Relaxed point defects in Pd5Ge2 (C2/c)

Each is one defect in a periodic cell, named by the atoms that it adds and removes. Nearby atoms may have rearranged, and its site needn't be the most stable one. Unless it was free, the lattice is the bulk crystal's, which may come from another functional.

One interstitial He atom (Ge16HePd40), relaxed in r2SCAN with the lattice free:
57
Lattice="-5.9409 3.0707 -5.4375 6.9313 3.0494 -5.4963 -5.9208 -9.2835 -5.5001" pbc="T T T"
Pd -5.124 -2.906 -15.04
Ge -3.732 -1.502 -13.516
Pd -1.682 -0.39 -12.503
Pd -8.198 -3.716 -12.442
Pd -5.341 -3.183 -12.318
Pd -2.496 -3.374 -12.148
Ge -0.37 1.527 -11.333
Ge -0.56 -4.759 -11.23
Pd -4.218 -0.838 -11.103
Pd -0.146 -2.35 -10.922
Pd -6.655 -5.407 -10.798
Pd -0.213 3.894 -10.757
Ge -4 -4.694 -10.733
Pd -2.027 -6.429 -9.958
Pd -8.356 -3.077 -9.781
Pd -1.979 0.454 -9.82
Pd 0.889 0.116 -9.712
Pd -5.514 -3.055 -9.612
Pd -2.703 -2.502 -9.526
Pd -9.179 -5.943 -9.402
Pd -2.738 3.251 -9.374
He -1.966 -4.656 -8.585
Ge -0.7 -1.422 -8.647
Pd 2.204 -2.123 -8.523
Ge -7.044 -4.757 -8.385
Pd -4.515 0.89 -8.351
Ge -0.581 4.575 -8.355
Pd -4.518 -5.443 -8.303
Pd -6.936 -0.944 -8.281
Pd 1.95 3.97 -8.248
Pd -6.964 -7.16 -8.105
Ge -4.368 -1.497 -8.076
Ge 2.118 1.514 -8.08
Pd -0.431 2.177 -8.126
Ge -4.284 -7.843 -8.005
Pd -0.099 -3.6 -7.855
Pd -2.247 -0.282 -7.091
Pd 4.187 2.655 -7.126
Pd -5.771 -3.247 -6.901
Pd 0.627 -0.226 -6.947
Pd -2.943 -3.107 -6.704
Pd 3.511 -0.288 -6.724
Pd -2.986 2.642 -6.637
Ge -0.929 1.48 -5.769
Ge -0.992 -4.678 -5.707
Pd -4.744 -0.83 -5.67
Pd 1.596 2.21 -5.73
Pd -4.742 -7.062 -5.648
Ge -4.383 -4.652 -5.42
Pd -0.678 -2.25 -5.363
Ge 1.893 -1.521 -5.315
Ge -4.607 1.556 -5.148
Pd -2.527 0.296 -4.324
Pd 0.345 0.149 -4.155
Pd -3.218 -2.722 -3.989
Ge -1.144 -1.568 -3.019
Pd 0.078 -0.166 -1.354

One interstitial H atom (Ge20HPd50), relaxed in r2SCAN with the lattice free:
71
Lattice="6.9418 3.0576 -5.4882 6.4481 -9.2693 -0.0734 -5.888 -9.2543 -5.4094" pbc="T T T"
Ge 2.474 -7.715 -10.684
Pd 4.493 -8.99 -9.74
Pd 0.939 -6.036 -9.55
Pd 3.782 -5.756 -9.471
Pd 3.779 -12.035 -9.447
Ge 5.804 -10.815 -8.437
Ge -0.589 -7.738 -8.433
Pd 8.397 -11.506 -8.33
Pd 1.994 -8.411 -8.314
Pd 6.022 -13.225 -8.164
Pd -0.389 -10.131 -8.087
Pd 5.992 -7.058 -8.135
Ge 2.217 -10.811 -7.995
Ge 8.629 -7.731 -7.992
Ge 2.181 -4.634 -7.932
Pd 4.265 -15.867 -6.988
Pd 4.241 -9.564 -7
Pd 4.231 -3.415 -6.995
Pd 7.087 -9.394 -6.873
Pd 7.101 -3.219 -6.875
Pd 0.665 -12.489 -6.847
Pd 9.95 -9.618 -6.771
Pd 0.654 -6.321 -6.831
Pd 3.528 -12.644 -6.706
Pd -2.882 -9.614 -6.678
Pd 3.512 -6.494 -6.746
Pd 1.698 -16.204 -5.671
Ge -0.876 -10.829 -5.707
Ge 5.542 -7.721 -5.725
Ge -0.876 -4.634 -5.715
Ge 5.545 -1.553 -5.737
Pd 8.142 -0.859 -5.657
Pd 1.758 -10.133 -5.615
Pd 8.154 -7.038 -5.602
Pd 1.724 -3.953 -5.548
Pd 5.767 -11.506 -5.399
Pd 5.758 -5.322 -5.429
Pd 5.747 0.85 -5.415
Pd -0.663 -14.556 -5.333
Ge 8.369 -10.819 -5.313
Pd -0.604 -8.453 -5.316
Ge 1.953 -7.729 -5.267
Ge 8.382 -4.637 -5.302
Ge 1.94 -13.819 -5.22
H -2.965 -7.233 -5.238
Pd 3.974 -8.945 -4.27
Pd 10.409 -5.913 -4.298
Pd 3.969 -2.758 -4.276
Pd 6.82 -9.154 -4.164
Pd -2.48 -5.78 -4.218
Pd 6.824 -2.963 -4.162
Pd 0.408 -12.182 -4.101
Pd 0.387 -6.048 -4.116
Pd 3.269 -11.975 -3.984
Pd 3.262 -5.89 -4.003
Pd 3.247 0.293 -3.98
Ge 5.298 -10.802 -2.988
Ge 5.285 -4.634 -3.038
Pd 1.469 -8.395 -2.867
Ge -1.114 -7.713 -2.917
Pd 7.92 -5.307 -2.909
Pd 1.461 -2.224 -2.847
Ge 8.11 -7.718 -2.653
Pd 5.517 -7.024 -2.673
Ge 1.688 -4.627 -2.568
Pd -0.935 -3.941 -2.64
Pd 3.718 -9.553 -1.551
Pd 3.709 -3.433 -1.565
Pd 6.593 -9.374 -1.439
Pd 3.006 -6.472 -1.275
Ge 5.013 -7.708 -0.28

One interstitial F atom (FGe20Pd50), relaxed in r2SCAN with the lattice free:
71
Lattice="6.835 3.0856 -5.3896 6.412 -9.3128 0.0319 -5.9763 -9.3185 -5.523" pbc="T T T"
Ge 2.192 -7.744 -10.54
Pd 3.595 -11.435 -9.644
Pd 4.22 -8.727 -9.595
Pd 0.777 -6 -9.489
Pd 3.69 -5.849 -9.415
Pd 4.565 -13.887 -9.187
Ge 5.615 -10.818 -8.504
Ge -0.724 -7.647 -8.206
Pd 5.965 -7.038 -8.203
F 6.23 -12.486 -8.006
Pd 8.666 -11.366 -7.96
Pd -0.444 -10.067 -8.046
Pd 1.863 -8.285 -8.009
Ge 2.2 -4.526 -7.982
Ge 2.054 -10.739 -7.908
Pd 4.144 -15.548 -6.864
Pd 4.113 -9.693 -6.919
Pd 6.889 -9.372 -6.873
Pd 3.433 -12.62 -6.792
Pd 0.58 -12.427 -6.835
Pd 0.559 -6.039 -6.796
Pd 4.267 -3.509 -6.806
Pd -3.018 -9.777 -6.699
Pd 3.518 -6.379 -6.658
Pd 7.061 -3.336 -6.682
Pd 9.774 -9.099 -6.617
Pd 7.84 -6.845 -5.976
Ge 5.435 -7.707 -5.668
Pd 7.805 -0.724 -5.684
Pd 1.709 -16.437 -5.595
Pd -0.683 -14.631 -5.64
Ge -0.909 -10.794 -5.626
Ge 5.393 -13.817 -5.501
Ge 8.201 -10.867 -5.467
Pd -0.754 -8.334 -5.549
Pd 1.719 -3.943 -5.477
Ge 1.927 -14.028 -5.377
Pd 1.65 -10.118 -5.414
Ge 1.863 -7.666 -5.359
Ge 5.319 -1.544 -5.422
Pd 5.662 -11.424 -5.202
Pd 5.684 -5.327 -5.065
Pd 5.6 0.914 -5.097
Ge 8.415 -4.66 -4.956
Pd 0.395 -12.441 -4.159
Pd 4.015 -9.105 -4.196
Pd -2.494 -6.006 -4.176
Pd 6.88 -9.089 -4.11
Pd 9.739 -7.052 -4.101
Pd 0.336 -5.995 -4.069
Pd 3.956 -3.137 -4.087
Pd 3.268 -12.302 -4.028
Pd 6.826 -2.924 -3.994
Pd 3.249 -0.445 -3.955
Pd 3.186 -6.023 -3.911
Pd 1.544 -8.34 -2.964
Ge -1.061 -7.739 -2.982
Pd 1.328 -2.319 -2.957
Ge 5.18 -10.925 -2.795
Ge 1.701 -10.775 -2.839
Ge 5.256 -4.702 -2.69
Pd 5.464 -7.145 -2.642
Pd 7.769 -5.404 -2.633
Ge 1.697 -4.683 -2.482
Ge 8.21 -7.898 -2.411
Pd -1.066 -4.038 -2.42
Pd 3.721 -9.42 -1.405
Pd 3.622 -3.326 -1.364
Pd 6.562 -9.512 -1.335
Pd 3.011 -6.551 -1.181
Ge 5.138 -7.738 -0.238

One interstitial N atom (Ge20NPd50), relaxed in r2SCAN with the lattice free:
71
Lattice="6.8442 3.0704 -5.469 6.4054 -9.3164 -0.0181 -5.879 -9.2895 -5.4814" pbc="T T T"
Ge 2.246 -7.894 -10.706
Pd 4.365 -9.104 -9.716
Pd 0.737 -6.278 -9.559
Pd 3.655 -12.027 -9.501
Pd 3.65 -6.209 -9.381
Ge 5.71 -10.939 -8.418
Pd 5.807 -13.398 -8.304
Pd 8.208 -11.647 -8.261
Pd 1.943 -8.465 -8.224
Ge -0.738 -7.869 -8.244
Pd -0.405 -10.247 -8.051
Pd 5.968 -7.074 -8.111
Ge 2.105 -4.739 -8.056
Ge 2.127 -10.877 -7.991
Ge 8.557 -7.766 -8.025
Pd 4.166 -9.683 -6.973
Pd 4.115 -3.535 -6.979
Pd 0.664 -12.601 -6.856
Pd 6.966 -9.448 -6.859
Pd 6.928 -3.306 -6.908
N 2.614 -17.34 -6.755
Pd 4.146 -15.649 -6.818
Pd 9.793 -9.751 -6.835
Pd 0.597 -6.317 -6.841
Pd 3.516 -12.638 -6.707
Pd -2.896 -9.901 -6.693
Pd 3.444 -6.51 -6.674
Ge 5.412 -1.585 -5.769
Ge 5.431 -7.765 -5.723
Pd 8.022 -7.049 -5.698
Ge -0.857 -4.576 -5.72
Pd 8.028 -0.946 -5.703
Ge -0.871 -10.932 -5.633
Pd 1.674 -10.194 -5.585
Pd 1.681 -4.015 -5.579
Pd 5.601 0.871 -5.642
Pd -0.732 -8.486 -5.49
Ge 11.785 -4.669 -5.534
Pd -0.652 -14.635 -5.374
Ge 8.325 -4.636 -5.381
Pd 5.714 -11.518 -5.255
Ge 8.236 -10.924 -5.341
Ge 1.87 -7.793 -5.28
Pd 5.667 -5.351 -5.337
Ge 1.961 -13.943 -5.233
Pd 1.727 -16.395 -5.114
Pd 3.924 -9.062 -4.255
Pd 3.907 -2.835 -4.266
Pd 10.225 -6.329 -4.171
Pd 6.713 -2.936 -4.165
Pd 0.425 -12.316 -4.093
Pd 6.746 -9.167 -4.119
Pd 0.334 -6.116 -4.144
Pd -2.443 -5.643 -4.116
Pd 3.27 -12.024 -3.999
Pd 3.197 -5.973 -3.984
Pd 3.282 0.036 -4.029
Ge -1.238 -7.757 -3.089
Ge 8.161 -7.542 -3.036
Pd 7.928 -5.148 -2.983
Ge 5.235 -4.659 -2.977
Pd 1.475 -8.419 -2.858
Pd 1.445 -2.214 -2.904
Ge 5.262 -10.787 -2.796
Pd 5.469 -7.043 -2.639
Ge 1.633 -4.637 -2.637
Pd -0.871 -3.89 -2.628
Pd 3.702 -9.369 -1.483
Pd 3.67 -3.414 -1.526
Pd 6.594 -9.251 -1.339
Pd 2.996 -6.359 -1.267
